Relaxed crystal structures

IrCuB (Fddd), relaxed in r2SCAN:
{"group": "Fddd", "origin": 2, "cell": {"a": 6.484, "b": 8.828, "c": 10.004}, "sites": [["Cu", "16c", 0, 0, 0], ["Ir", "16g", 0.125, 0.125, 0.4882], ["B", "16f", 0.125, 0.4386, 0.125]]}

IrBeB (P63mc), relaxed in r2SCAN:
{"group": "P6_3mc", "cell": {"a": 3.04, "c": 7.468}, "sites": [["Ir", "2b", "1/3", "2/3", 0.25], ["Be", "2b", "1/3", "2/3", 0.5529], ["B", "2b", "1/3", "2/3", 0.922]]}

CoBeB (Pnma), relaxed in r2SCAN:
{"group": "Pnma", "cell": {"a": 5.407, "b": 3.067, "c": 5.891}, "sites": [["Be", "4c", 0.034, 0.25, 0.1568], ["Co", "4c", 0.1591, 0.25, 0.5615], ["B", "4c", 0.7817, 0.25, 0.6289]]}
